Relaxed crystal structures

Ti2CrB2 (P4/mbm), relaxed in PBEsol:
{"group": "P4/mbm", "cell": {"a": 5.789, "c": 3.107}, "sites": [["Ti", "4g", 0.1829, 0.6829, 0], ["Cr", "2b", 0, 0, 0.5], ["B", "4h", 0.3906, 0.8906, 0.5]]}

Nb2InB (P63/mmc), relaxed in r2SCAN:
{"group": "P6_3/mmc", "cell": {"a": 3.233, "c": 14.598}, "sites": [["Nb", "4f", "1/3", "2/3", 0.585], ["In", "2c", "1/3", "2/3", 0.25], ["B", "2a", 0, 0, 0]]}

NbMoB3 (Cmcm), relaxed in r2SCAN:
{"group": "Cmcm", "cell": {"a": 3.243, "b": 19.226, "c": 3.099}, "sites": [["Nb", "4c", 0, 0.0711, 0.25], ["Mo", "4c", 0, 0.7983, 0.25], ["B", "4c", 0, 0.3819, 0.25], ["B", "4c", 0, 0.4768, 0.25], ["B", "4c", 0, 0.6695, 0.25]]}
